Relaxed structures from a DFT study of AuMe3(PMe3) adsorbed on bare Cu(111)

They can include metastable forms and reference structures, such as a clean host or a free molecule. Learned potentials proposed many of the starting structures, and made any amorphous part.

A slab (AuC6Cu108H18P), relaxed in r2SCAN+rVV10 with the first 54 atoms held:
134
Lattice="13.0813 0 0 -6.5407 11.3288 0 0 0 30" pbc="T T F"
Cu 2.907 0 5
Cu 7.267 0 5
Cu 11.628 0 5
Cu 0.727 1.259 5
Cu 5.087 1.259 5
Cu 9.448 1.259 5
Cu -1.454 2.518 5
Cu 2.907 2.518 5
Cu 7.267 2.518 5
Cu 0.727 3.776 5
Cu 5.087 3.776 5
Cu 9.448 3.776 5
Cu -1.454 5.035 5
Cu 2.907 5.035 5
Cu 7.267 5.035 5
Cu -3.634 6.294 5
Cu 0.727 6.294 5
Cu 5.087 6.294 5
Cu -1.454 7.553 5
Cu 2.907 7.553 5
Cu 7.267 7.553 5
Cu -3.634 8.811 5
Cu 0.727 8.811 5
Cu 5.087 8.811 5
Cu -5.814 10.07 5
Cu -1.454 10.07 5
Cu 2.907 10.07 5
Cu 1.454 0 7.056
Cu 5.814 0 7.056
Cu 10.174 0 7.056
Cu -0.727 1.259 7.056
Cu 3.634 1.259 7.056
Cu 7.994 1.259 7.056
Cu 1.454 2.518 7.056
Cu 5.814 2.518 7.056
Cu 10.174 2.518 7.056
Cu -0.727 3.776 7.056
Cu 3.634 3.776 7.056
Cu 7.994 3.776 7.056
Cu -2.907 5.035 7.056
Cu 1.454 5.035 7.056
Cu 5.814 5.035 7.056
Cu -0.727 6.294 7.056
Cu 3.634 6.294 7.056
Cu 7.994 6.294 7.056
Cu -2.907 7.553 7.056
Cu 1.454 7.553 7.056
Cu 5.814 7.553 7.056
Cu -5.087 8.811 7.056
Cu -0.727 8.811 7.056
Cu 3.634 8.811 7.056
Cu -2.907 10.07 7.056
Cu 1.454 10.07 7.056
Cu 5.814 10.07 7.056
Cu 2.172 1.246 9.098
Cu 6.531 1.244 9.098
Cu 10.89 1.243 9.095
Cu -0.007 2.505 9.101
Cu 4.354 2.504 9.098
Cu 8.711 2.499 9.095
Cu 2.172 3.762 9.098
Cu 6.533 3.76 9.097
Cu 10.898 3.771 9.114
Cu -0.01 5.022 9.117
Cu 4.356 5.022 9.094
Cu 8.712 5.02 9.096
Cu -2.184 6.28 9.118
Cu 2.169 6.281 9.097
Cu 6.534 6.282 9.096
Cu -0.011 7.537 9.11
Cu 4.356 7.539 9.094
Cu 8.712 7.542 9.096
Cu -2.186 8.794 9.11
Cu 2.175 8.8 9.088
Cu 6.532 8.801 9.098
Cu -4.37 10.061 9.097
Cu -0.009 10.059 9.095
Cu 4.353 10.056 9.097
Cu -2.19 11.317 9.098
Cu 2.171 11.315 9.097
Cu 6.531 11.316 9.098
Cu 0.718 1.232 11.134
Cu 5.076 1.241 11.141
Cu 9.433 1.233 11.139
Cu 2.899 2.495 11.136
Cu 7.251 2.494 11.138
Cu 11.612 2.482 11.124
Cu 9.424 3.742 11.12
Cu 0.724 3.752 11.14
Cu 5.075 3.756 11.138
Cu 2.902 5.016 11.12
Cu 7.243 5.013 11.13
Cu 5.074 6.276 11.135
Cu 9.417 6.281 11.116
Cu 2.901 7.537 11.12
Cu 7.247 7.536 11.137
Cu -3.655 8.8 11.13
Cu 0.724 8.803 11.12
Cu 5.073 8.792 11.139
Cu -1.462 10.062 11.132
Cu 2.898 10.052 11.133
Cu 7.252 10.051 11.14
Cu -3.645 11.311 11.138
Cu 0.716 11.311 11.139
Cu 5.074 11.305 11.138
Cu -1.458 5.023 11.182
Cu 0.724 6.281 11.162
Cu -1.458 7.537 11.171
H 0.654 3.67 13.549
H 10.066 4.142 13.508
H 2.953 5.777 13.53
H 9.455 5.827 13.479
H 1.881 8.516 13.556
H -1.167 8.576 13.599
H -1.026 3.139 13.751
H -2.786 7.875 13.779
C -2.928 5.135 13.957
Au -0.967 5.853 13.991
C -0.273 3.843 14.11
C -1.756 7.828 14.139
C 2.622 5.664 14.568
C 1.61 8.343 14.602
H 2.438 4.607 14.757
P 1.104 6.619 14.829
H 0.787 9.01 14.857
H 9.889 5.062 15.018
H -0.067 3.607 15.162
H 3.412 6.025 15.229
H -1.759 8.11 15.2
H 2.475 8.568 15.231
C 0.856 6.501 16.631
H 0.639 5.467 16.902
H 0.008 7.121 16.923
H 1.749 6.834 17.163

A slab (AuC6Cu108H18P), relaxed in r2SCAN+rVV10 with the first 54 atoms held:
134
Lattice="13.0813 0 0 -6.5407 11.3288 0 0 0 30" pbc="T T F"
Cu 2.907 0 5
Cu 7.267 0 5
Cu 11.628 0 5
Cu 0.727 1.259 5
Cu 5.087 1.259 5
Cu 9.448 1.259 5
Cu -1.454 2.518 5
Cu 2.907 2.518 5
Cu 7.267 2.518 5
Cu 0.727 3.776 5
Cu 5.087 3.776 5
Cu 9.448 3.776 5
Cu -1.454 5.035 5
Cu 2.907 5.035 5
Cu 7.267 5.035 5
Cu -3.634 6.294 5
Cu 0.727 6.294 5
Cu 5.087 6.294 5
Cu -1.454 7.553 5
Cu 2.907 7.553 5
Cu 7.267 7.553 5
Cu -3.634 8.811 5
Cu 0.727 8.811 5
Cu 5.087 8.811 5
Cu -5.814 10.07 5
Cu -1.454 10.07 5
Cu 2.907 10.07 5
Cu 1.454 0 7.056
Cu 5.814 0 7.056
Cu 10.174 0 7.056
Cu -0.727 1.259 7.056
Cu 3.634 1.259 7.056
Cu 7.994 1.259 7.056
Cu 1.454 2.518 7.056
Cu 5.814 2.518 7.056
Cu 10.174 2.518 7.056
Cu -0.727 3.776 7.056
Cu 3.634 3.776 7.056
Cu 7.994 3.776 7.056
Cu -2.907 5.035 7.056
Cu 1.454 5.035 7.056
Cu 5.814 5.035 7.056
Cu -0.727 6.294 7.056
Cu 3.634 6.294 7.056
Cu 7.994 6.294 7.056
Cu -2.907 7.553 7.056
Cu 1.454 7.553 7.056
Cu 5.814 7.553 7.056
Cu -5.087 8.811 7.056
Cu -0.727 8.811 7.056
Cu 3.634 8.811 7.056
Cu -2.907 10.07 7.056
Cu 1.454 10.07 7.056
Cu 5.814 10.07 7.056
Cu 6.536 1.244 9.106
Cu 10.895 1.246 9.095
Cu 2.171 1.25 9.095
Cu -0.009 2.506 9.099
Cu 4.351 2.508 9.095
Cu 8.714 2.506 9.096
Cu 2.171 3.764 9.098
Cu 6.531 3.764 9.098
Cu 10.891 3.761 9.097
Cu -0.01 5.021 9.096
Cu 4.352 5.024 9.098
Cu 8.712 5.019 9.097
Cu -2.187 6.282 9.102
Cu 2.174 6.279 9.092
Cu 6.533 6.279 9.098
Cu -0.006 7.544 9.113
Cu 4.356 7.54 9.093
Cu 8.711 7.535 9.094
Cu -2.183 8.802 9.117
Cu 2.167 8.798 9.1
Cu 6.535 8.797 9.096
Cu -4.369 10.058 9.095
Cu -0.008 10.057 9.122
Cu 4.355 10.057 9.092
Cu -2.183 11.309 9.113
Cu 2.17 11.319 9.1
Cu 6.534 11.317 9.096
Cu 0.71 1.241 11.139
Cu 9.442 1.245 11.128
Cu 5.071 1.258 11.121
Cu 2.892 2.503 11.138
Cu 7.262 2.51 11.132
Cu 11.615 2.497 11.14
Cu 0.715 3.754 11.139
Cu 5.075 3.763 11.138
Cu 9.437 3.757 11.141
Cu -1.466 5.005 11.133
Cu 2.897 5.013 11.138
Cu 7.255 5.017 11.141
Cu 0.725 6.26 11.124
Cu 5.076 6.274 11.137
Cu 9.429 6.269 11.134
Cu -1.467 7.522 11.143
Cu 2.9 7.529 11.117
Cu 7.25 7.53 11.139
Cu -3.666 8.785 11.116
Cu 5.077 8.791 11.132
Cu 2.904 10.051 11.118
Cu 7.246 10.051 11.135
Cu -3.66 11.318 11.12
Cu 5.076 11.31 11.131
Cu 0.726 8.793 11.177
Cu -1.453 10.05 11.183
Cu 0.724 11.311 11.16
H -1.756 7.412 13.533
H 2.957 7.652 13.533
H 3.418 10.582 13.545
H -2.699 11.033 13.461
H 7.376 0.841 13.589
H -3.02 9.272 13.557
H -0.04 6.993 13.687
H 5.626 1.051 13.763
Au -0.375 9.719 13.973
C -2.433 10.099 13.96
C 6.49 0.491 14.13
C -0.83 7.641 14.073
C 2.626 7.741 14.573
C 3.097 10.564 14.591
H 9.264 0.226 14.848
H 1.942 6.919 14.787
P 1.791 9.33 14.819
H -2.664 10.204 15.027
H -1.005 7.384 15.126
H 6.627 0.741 15.189
H 3.5 7.671 15.224
H 3.958 10.32 15.218
C 1.511 9.359 16.62
H 0.809 8.57 16.889
H 1.081 10.319 16.906
H 2.449 9.207 17.157

A slab (AuC6Cu108H18P), relaxed in r2SCAN+rVV10 with the first 54 atoms held:
134
Lattice="13.0813 0 0 -6.5407 11.3288 0 0 0 30" pbc="T T F"
Cu 2.907 0 5
Cu 7.267 0 5
Cu 11.628 0 5
Cu 0.727 1.259 5
Cu 5.087 1.259 5
Cu 9.448 1.259 5
Cu -1.454 2.518 5
Cu 2.907 2.518 5
Cu 7.267 2.518 5
Cu 0.727 3.776 5
Cu 5.087 3.776 5
Cu 9.448 3.776 5
Cu -1.454 5.035 5
Cu 2.907 5.035 5
Cu 7.267 5.035 5
Cu -3.634 6.294 5
Cu 0.727 6.294 5
Cu 5.087 6.294 5
Cu -1.454 7.553 5
Cu 2.907 7.553 5
Cu 7.267 7.553 5
Cu -3.634 8.811 5
Cu 0.727 8.811 5
Cu 5.087 8.811 5
Cu -5.814 10.07 5
Cu -1.454 10.07 5
Cu 2.907 10.07 5
Cu 1.454 0 7.056
Cu 5.814 0 7.056
Cu 10.174 0 7.056
Cu -0.727 1.259 7.056
Cu 3.634 1.259 7.056
Cu 7.994 1.259 7.056
Cu 1.454 2.518 7.056
Cu 5.814 2.518 7.056
Cu 10.174 2.518 7.056
Cu -0.727 3.776 7.056
Cu 3.634 3.776 7.056
Cu 7.994 3.776 7.056
Cu -2.907 5.035 7.056
Cu 1.454 5.035 7.056
Cu 5.814 5.035 7.056
Cu -0.727 6.294 7.056
Cu 3.634 6.294 7.056
Cu 7.994 6.294 7.056
Cu -2.907 7.553 7.056
Cu 1.454 7.553 7.056
Cu 5.814 7.553 7.056
Cu -5.087 8.811 7.056
Cu -0.727 8.811 7.056
Cu 3.634 8.811 7.056
Cu -2.907 10.07 7.056
Cu 1.454 10.07 7.056
Cu 5.814 10.07 7.056
Cu 2.176 1.246 9.093
Cu 6.531 1.245 9.095
Cu 10.892 1.248 9.121
Cu -0.01 2.506 9.104
Cu 4.354 2.505 9.098
Cu 8.716 2.498 9.113
Cu 2.175 3.763 9.096
Cu 6.532 3.766 9.098
Cu 10.898 3.76 9.107
Cu -0.006 5.023 9.098
Cu 4.352 5.022 9.098
Cu 8.711 5.025 9.095
Cu -2.189 6.282 9.097
Cu 2.172 6.28 9.098
Cu 6.53 6.283 9.096
Cu -0.008 7.537 9.098
Cu 4.35 7.538 9.095
Cu 8.714 7.541 9.097
Cu -2.187 8.797 9.099
Cu 2.173 8.8 9.103
Cu 6.534 8.796 9.09
Cu -4.365 10.057 9.093
Cu -0.008 10.052 9.094
Cu 4.352 10.061 9.106
Cu -2.186 11.314 9.096
Cu 2.177 11.32 9.117
Cu 6.529 11.316 9.097
Cu 0.726 1.236 11.118
Cu 5.067 1.237 11.138
Cu 2.896 2.498 11.136
Cu 7.237 2.499 11.121
Cu 0.724 3.761 11.131
Cu 5.07 3.759 11.139
Cu 9.435 3.776 11.116
Cu -1.46 5.028 11.132
Cu 2.896 5.016 11.14
Cu 7.251 5.022 11.131
Cu 0.718 6.276 11.14
Cu 5.075 6.273 11.138
Cu 9.436 6.281 11.138
Cu -1.466 7.535 11.141
Cu 2.897 7.526 11.137
Cu 7.258 7.532 11.134
Cu -3.645 8.792 11.139
Cu 0.71 8.786 11.134
Cu 5.081 8.782 11.121
Cu -1.469 10.047 11.139
Cu 2.898 10.04 11.147
Cu 7.262 10.045 11.117
Cu -3.642 11.306 11.131
Cu 0.698 11.304 11.118
Cu 9.447 1.236 11.185
Cu 11.623 2.496 11.168
Cu 5.086 11.304 11.161
H 1.122 0.337 13.533
H 7.823 1.834 13.465
H 8.834 3.313 13.539
H 6.02 9.226 13.534
H 2.999 9.902 13.523
H -0.599 2.888 13.567
H -2.1 3.8 13.807
H 1.597 10.958 13.785
Au 10.391 1.145 14.001
C 8.665 2.321 13.965
C -1.532 2.929 14.139
C 2.615 10.743 14.115
C 0.832 0.481 14.579
C 5.764 9.439 14.576
H 0.902 1.544 14.81
H 4.798 8.983 14.791
P 5.675 11.231 14.83
H 8.413 2.436 15.026
H -1.265 3.083 15.192
H 6.529 9.005 15.223
H 2.567 10.409 15.159
H -5.02 11.248 15.214
C 11.998 0.047 16.634
H 12.023 1.098 16.92
H 4.49 10.962 16.918
H 6.25 10.839 17.159

A slab (AuC6Cu108H18P), relaxed in r2SCAN+rVV10 with the first 54 atoms held:
134
Lattice="13.0813 0 0 -6.5407 11.3288 0 0 0 30" pbc="T T F"
Cu 2.907 0 5
Cu 7.267 0 5
Cu 11.628 0 5
Cu 0.727 1.259 5
Cu 5.087 1.259 5
Cu 9.448 1.259 5
Cu -1.454 2.518 5
Cu 2.907 2.518 5
Cu 7.267 2.518 5
Cu 0.727 3.776 5
Cu 5.087 3.776 5
Cu 9.448 3.776 5
Cu -1.454 5.035 5
Cu 2.907 5.035 5
Cu 7.267 5.035 5
Cu -3.634 6.294 5
Cu 0.727 6.294 5
Cu 5.087 6.294 5
Cu -1.454 7.553 5
Cu 2.907 7.553 5
Cu 7.267 7.553 5
Cu -3.634 8.811 5
Cu 0.727 8.811 5
Cu 5.087 8.811 5
Cu -5.814 10.07 5
Cu -1.454 10.07 5
Cu 2.907 10.07 5
Cu 1.454 0 7.056
Cu 5.814 0 7.056
Cu 10.174 0 7.056
Cu -0.727 1.259 7.056
Cu 3.634 1.259 7.056
Cu 7.994 1.259 7.056
Cu 1.454 2.518 7.056
Cu 5.814 2.518 7.056
Cu 10.174 2.518 7.056
Cu -0.727 3.776 7.056
Cu 3.634 3.776 7.056
Cu 7.994 3.776 7.056
Cu -2.907 5.035 7.056
Cu 1.454 5.035 7.056
Cu 5.814 5.035 7.056
Cu -0.727 6.294 7.056
Cu 3.634 6.294 7.056
Cu 7.994 6.294 7.056
Cu -2.907 7.553 7.056
Cu 1.454 7.553 7.056
Cu 5.814 7.553 7.056
Cu -5.087 8.811 7.056
Cu -0.727 8.811 7.056
Cu 3.634 8.811 7.056
Cu -2.907 10.07 7.056
Cu 1.454 10.07 7.056
Cu 5.814 10.07 7.056
Cu 2.174 1.243 9.089
Cu 6.533 1.242 9.098
Cu 10.894 1.25 9.108
Cu -0.011 2.509 9.113
Cu 4.355 2.504 9.094
Cu 8.711 2.498 9.094
Cu 2.165 3.764 9.105
Cu 6.534 3.761 9.098
Cu 10.897 3.763 9.118
Cu -0.009 5.019 9.123
Cu 4.356 5.021 9.095
Cu 8.711 5.022 9.094
Cu -2.184 6.271 9.113
Cu 2.173 6.281 9.1
Cu 6.533 6.28 9.099
Cu -0.006 7.538 9.099
Cu 4.354 7.538 9.098
Cu 8.712 7.541 9.097
Cu -2.19 8.8 9.095
Cu 2.172 8.797 9.099
Cu 6.53 8.796 9.096
Cu -4.37 10.057 9.094
Cu -0.009 10.056 9.098
Cu 4.35 10.053 9.095
Cu -2.187 11.315 9.096
Cu 2.171 11.31 9.097
Cu 6.531 11.313 9.091
Cu 0.72 1.227 11.116
Cu 5.075 1.236 11.136
Cu 9.426 1.229 11.131
Cu 2.9 2.491 11.118
Cu 7.248 2.492 11.138
Cu 9.414 3.749 11.113
Cu 5.076 3.754 11.137
Cu 2.908 5.014 11.123
Cu 7.247 5.014 11.137
Cu 0.723 6.286 11.137
Cu 5.076 6.273 11.139
Cu 9.42 6.278 11.121
Cu -1.466 7.548 11.12
Cu 2.902 7.537 11.136
Cu 7.251 7.534 11.14
Cu -3.648 8.794 11.136
Cu 0.717 8.798 11.139
Cu 5.076 8.79 11.14
Cu 2.895 10.048 11.14
Cu 7.256 10.045 11.129
Cu -1.467 10.053 11.14
Cu -3.644 11.305 11.13
Cu 0.712 11.306 11.141
Cu 5.075 11.296 11.126
Cu 11.619 2.488 11.171
Cu 0.719 3.744 11.182
Cu -1.459 5.002 11.183
H -2.982 5.222 13.439
H 0.713 0.33 13.544
H 2.909 2.295 13.525
H 11.05 1.63 13.601
H 0.549 6.404 13.606
H -1.688 6.45 13.606
H 1.836 5.188 13.672
H 9.925 2.985 13.792
Au -0.624 3.977 13.982
C -2.067 5.494 13.97
C 10.868 2.562 14.144
C 0.875 5.483 14.101
C 0.554 0.604 14.592
C 2.665 2.534 14.565
P 0.88 2.37 14.825
H 2.983 3.558 14.762
H 12.602 0.377 14.852
H -2.311 5.593 15.034
H 1.229 0.013 15.215
H 3.207 1.846 15.217
H 10.748 2.313 15.206
H 1.032 5.722 15.16
C 0.717 2.58 16.628
H -0.318 2.411 16.925
H 0.996 3.597 16.903
H 1.362 1.873 17.153

The free adsorbate (AuC6H18P), relaxed in r2SCAN+rVV10:
26
AuC6H18P
Au -0.917 0.631 -0.427
C 0.245 2.404 -0.397
H 0.921 2.422 -1.257
H 0.854 2.488 0.508
H -0.396 3.284 -0.451
C -2.55 1.723 -1.086
H -2.247 2.682 -1.502
H -3.205 1.893 -0.229
H -3.099 1.15 -1.833
C -2.152 -1.093 -0.454
H -1.873 -1.745 -1.287
H -2.064 -1.675 0.469
H -3.197 -0.813 -0.576
C 2.545 -0.024 -0.141
P 0.896 -0.607 0.35
C 0.935 -2.366 -0.102
C 0.966 -0.625 2.166
H 2.673 1.013 0.167
H 3.327 -0.639 0.308
H 2.633 -0.067 -1.226
H 0.991 -2.456 -1.187
H 0.017 -2.849 0.229
H 1.795 -2.867 0.345
H 1.818 -1.204 2.526
H 0.044 -1.058 2.555
H 1.043 0.399 2.531

A slab (AuC6Cu108H18P), relaxed in rev-vdW-DF2 with the first 54 atoms held:
134
Lattice="13.2553 0 0 -6.6277 11.4794 0 0 0 30.399" pbc="T T F"
Cu 2.946 0 5.066
Cu 7.364 0 5.066
Cu 11.783 0 5.066
Cu 0.737 1.276 5.066
Cu 5.155 1.276 5.066
Cu 9.574 1.276 5.066
Cu -1.473 2.551 5.066
Cu 2.946 2.551 5.066
Cu 7.364 2.551 5.066
Cu 0.737 3.826 5.066
Cu 5.155 3.826 5.066
Cu 9.574 3.826 5.066
Cu -1.473 5.102 5.066
Cu 2.946 5.102 5.066
Cu 7.364 5.102 5.066
Cu -3.682 6.378 5.066
Cu 0.737 6.378 5.066
Cu 5.155 6.378 5.066
Cu -1.473 7.654 5.066
Cu 2.946 7.654 5.066
Cu 7.364 7.654 5.066
Cu -3.682 8.928 5.066
Cu 0.737 8.928 5.066
Cu 5.155 8.928 5.066
Cu -5.891 10.204 5.066
Cu -1.473 10.204 5.066
Cu 2.946 10.204 5.066
Cu 1.473 0 7.15
Cu 5.891 0 7.15
Cu 10.309 0 7.15
Cu -0.737 1.276 7.15
Cu 3.682 1.276 7.15
Cu 8.1 1.276 7.15
Cu 1.473 2.551 7.15
Cu 5.891 2.551 7.15
Cu 10.309 2.551 7.15
Cu -0.737 3.826 7.15
Cu 3.682 3.826 7.15
Cu 8.1 3.826 7.15
Cu -2.946 5.102 7.15
Cu 1.473 5.102 7.15
Cu 5.891 5.102 7.15
Cu -0.737 6.378 7.15
Cu 3.682 6.378 7.15
Cu 8.1 6.378 7.15
Cu -2.946 7.654 7.15
Cu 1.473 7.654 7.15
Cu 5.891 7.654 7.15
Cu -5.155 8.928 7.15
Cu -0.737 8.928 7.15
Cu 3.682 8.928 7.15
Cu -2.946 10.204 7.15
Cu 1.473 10.204 7.15
Cu 5.891 10.204 7.15
Cu 2.202 1.258 9.214
Cu 6.615 1.256 9.215
Cu 11.033 1.259 9.235
Cu -0.011 2.534 9.22
Cu 4.409 2.534 9.219
Cu 8.831 2.526 9.233
Cu 2.201 3.809 9.218
Cu 6.617 3.811 9.216
Cu 11.039 3.807 9.223
Cu -0.009 5.085 9.218
Cu 4.407 5.084 9.218
Cu 8.825 5.086 9.215
Cu -2.22 6.361 9.217
Cu 2.198 6.359 9.217
Cu 6.615 6.362 9.215
Cu -0.011 7.633 9.218
Cu 4.406 7.633 9.213
Cu 8.827 7.636 9.217
Cu -2.219 8.91 9.219
Cu 2.198 8.912 9.219
Cu 6.619 8.909 9.21
Cu -4.426 10.187 9.214
Cu -0.01 10.183 9.217
Cu 4.408 10.189 9.217
Cu -2.218 11.461 9.217
Cu 2.202 11.468 9.234
Cu 6.615 11.462 9.215
Cu 0.728 1.245 11.271
Cu 5.133 1.248 11.289
Cu 9.572 1.242 11.345
Cu 2.93 2.523 11.289
Cu 7.334 2.524 11.268
Cu 11.772 2.521 11.299
Cu 0.726 3.802 11.284
Cu 5.135 3.801 11.289
Cu 9.559 3.814 11.268
Cu -1.485 5.082 11.284
Cu 2.93 5.075 11.29
Cu 7.343 5.081 11.28
Cu 0.722 6.351 11.291
Cu 5.138 6.351 11.287
Cu 9.558 6.356 11.288
Cu -1.489 7.627 11.291
Cu 2.93 7.622 11.286
Cu 7.349 7.627 11.286
Cu -3.698 8.902 11.289
Cu 0.719 8.897 11.285
Cu 5.143 8.896 11.267
Cu -1.492 10.174 11.289
Cu 2.933 10.168 11.283
Cu 7.351 10.172 11.27
Cu 5.144 11.445 11.3
Cu -3.697 11.451 11.285
Cu 0.709 11.451 11.276
H 9.229 3.553 13.713
H 7.936 2.295 13.771
H 5.179 9.038 13.755
H -5.97 11.153 13.76
H -0.539 2.469 13.866
H 2.406 10.244 13.857
H 7.837 0.081 14.003
H -1.838 3.663 14.138
C 8.87 2.65 14.231
Au 10.332 1.157 14.33
C 2.153 11.165 14.409
C -1.437 2.694 14.465
C 5.024 9.262 14.824
C -6.194 11.291 14.83
H 0.719 0.834 15.112
H 3.995 8.981 15.087
P 5.279 11.043 15.121
H 8.67 2.912 15.285
H 5.735 8.668 15.418
H -5.604 10.567 15.415
H -1.125 2.793 15.52
H 1.981 10.893 15.466
C 5.144 11.169 16.945
H 12.007 0.715 17.259
H 4.115 10.937 17.252
H 5.837 10.468 17.434

A slab (AuC6Cu108H18P), relaxed in vdW-DF2 with the first 54 atoms held:
134
Lattice="13.7917 0 0 -6.8958 11.9439 0 0 0 31.629" pbc="T T F"
Cu 3.065 0 5.271
Cu 7.662 0 5.271
Cu 12.259 0 5.271
Cu 0.766 1.327 5.271
Cu 5.363 1.327 5.271
Cu 9.961 1.327 5.271
Cu -1.533 2.655 5.271
Cu 3.065 2.655 5.271
Cu 7.662 2.655 5.271
Cu 0.767 3.981 5.271
Cu 5.363 3.981 5.271
Cu 9.961 3.981 5.271
Cu -1.533 5.308 5.271
Cu 3.065 5.308 5.271
Cu 7.662 5.308 5.271
Cu -3.831 6.636 5.271
Cu 0.766 6.636 5.271
Cu 5.363 6.636 5.271
Cu -1.533 7.963 5.271
Cu 3.065 7.963 5.271
Cu 7.662 7.963 5.271
Cu -3.831 9.289 5.271
Cu 0.767 9.289 5.271
Cu 5.363 9.289 5.271
Cu -6.13 10.617 5.271
Cu -1.533 10.617 5.271
Cu 3.065 10.617 5.271
Cu 1.533 0 7.439
Cu 6.13 0 7.439
Cu 10.726 0 7.439
Cu -0.766 1.327 7.439
Cu 3.831 1.327 7.439
Cu 8.428 1.327 7.439
Cu 1.533 2.655 7.439
Cu 6.13 2.655 7.439
Cu 10.726 2.655 7.439
Cu -0.766 3.981 7.439
Cu 3.831 3.981 7.439
Cu 8.428 3.981 7.439
Cu -3.065 5.308 7.439
Cu 1.533 5.308 7.439
Cu 6.13 5.308 7.439
Cu -0.767 6.636 7.439
Cu 3.831 6.636 7.439
Cu 8.428 6.636 7.439
Cu -3.065 7.963 7.439
Cu 1.533 7.963 7.439
Cu 6.13 7.963 7.439
Cu -5.363 9.289 7.439
Cu -0.767 9.289 7.439
Cu 3.831 9.289 7.439
Cu -3.065 10.617 7.439
Cu 1.533 10.617 7.439
Cu 6.13 10.617 7.439
Cu 2.286 1.299 9.587
Cu 6.878 1.298 9.587
Cu 11.475 1.301 9.592
Cu -0.015 2.627 9.588
Cu 4.581 2.626 9.59
Cu 9.18 2.622 9.597
Cu 2.283 3.953 9.59
Cu 6.879 3.955 9.588
Cu 11.479 3.954 9.59
Cu -0.016 5.28 9.591
Cu 4.58 5.28 9.589
Cu 9.177 5.282 9.587
Cu -2.316 6.607 9.59
Cu 2.281 6.605 9.589
Cu 6.878 6.609 9.589
Cu -0.017 7.932 9.59
Cu 4.579 7.931 9.586
Cu 9.179 7.934 9.59
Cu -2.315 9.26 9.591
Cu 2.28 9.26 9.588
Cu 6.881 9.26 9.583
Cu -4.611 10.588 9.587
Cu -0.017 10.585 9.588
Cu 4.58 10.587 9.581
Cu -2.314 11.914 9.589
Cu 2.283 11.918 9.595
Cu 6.881 11.916 9.581
Cu 0.745 1.283 11.738
Cu 5.335 1.283 11.749
Cu 7.63 2.611 11.734
Cu 12.241 2.612 11.748
Cu 5.336 3.94 11.75
Cu 9.937 3.944 11.736
Cu 7.636 5.269 11.747
Cu 3.041 7.917 11.748
Cu 5.341 9.245 11.735
Cu 3.043 10.568 11.739
Cu 7.639 10.572 11.737
Cu 0.735 11.898 11.736
Cu 5.342 11.896 11.732
Cu 9.947 1.276 11.775
Cu 3.04 2.611 11.751
Cu 0.745 3.939 11.75
Cu -1.556 5.268 11.752
Cu 3.041 5.266 11.751
Cu 0.742 6.592 11.752
Cu 5.339 6.594 11.75
Cu 9.935 6.594 11.752
Cu -1.558 7.92 11.752
Cu 7.637 7.921 11.752
Cu -3.857 9.247 11.752
Cu 0.741 9.244 11.75
Cu -1.559 10.572 11.751
Cu -3.856 11.9 11.75
H 7.921 2.015 14.544
H 4.985 9.462 14.484
H 7.006 11.664 14.468
H -1.285 2.493 14.617
H 9.123 3.338 14.643
H 2.191 10.55 14.675
C 8.741 2.439 15.123
H 0.93 11.736 15.067
H 11.279 3.598 15.268
Au 10.303 1.003 15.372
C 11.772 2.637 15.415
C 1.901 11.344 15.368
C 4.944 9.57 15.57
C 6.902 11.713 15.554
H 0.273 0.775 15.879
H 3.972 9.215 15.912
H 5.735 8.964 16.018
H -6.21 10.989 16.01
P 5.151 11.351 16.021
H 8.391 2.68 16.13
H -1.492 2.657 16.374
H 1.814 10.916 16.371
C 5.214 11.306 17.872
H 5.981 10.609 18.218
H 12.331 0.36 18.251
H 4.243 10.996 18.258

The free adsorbate (AuC6H18P), relaxed in rev-vdW-DF2:
26
AuC6H18P
Au 0.214 0.953 -0.681
C -1.35 1.994 0.335
H -1.864 1.43 1.129
H -2.103 2.301 -0.406
H -0.928 2.906 0.784
C 0.514 2.664 -1.828
H -0.176 3.466 -1.54
H 0.364 2.404 -2.885
H 1.552 2.997 -1.694
C 1.794 0.034 -1.772
H 2.612 -0.265 -1.097
H 1.436 -0.868 -2.292
H 2.203 0.723 -2.521
C 0.038 -0.649 2.426
P -0.166 -0.951 0.634
C 0.867 -2.431 0.348
C -1.868 -1.604 0.493
H -0.611 0.182 2.731
H -0.21 -1.545 3.012
H 1.08 -0.362 2.626
H 1.924 -2.176 0.499
H 0.746 -2.767 -0.69
H 0.586 -3.246 1.03
H -2.026 -2.455 1.172
H -2.044 -1.928 -0.542
H -2.584 -0.807 0.73

The free adsorbate (AuC6H18P), relaxed in vdW-DF2:
26
AuC6H18P
Au 0.22 0.993 -0.705
C -1.396 2.061 0.331
H -1.877 1.493 1.131
H -2.153 2.331 -0.407
H -0.983 2.978 0.757
C 0.535 2.739 -1.882
H -0.167 3.521 -1.602
H 0.403 2.467 -2.929
H 1.56 3.073 -1.721
C 1.848 0.034 -1.812
H 2.644 -0.266 -1.126
H 1.478 -0.856 -2.327
H 2.26 0.72 -2.55
C 0.039 -0.687 2.471
P -0.173 -0.982 0.656
C 0.87 -2.481 0.356
C -1.896 -1.644 0.527
H -0.609 0.132 2.782
H -0.204 -1.582 3.048
H 1.074 -0.402 2.669
H 1.92 -2.227 0.501
H 0.742 -2.812 -0.675
H 0.595 -3.292 1.034
H -2.044 -2.496 1.195
H -2.083 -1.958 -0.501
H -2.605 -0.856 0.78
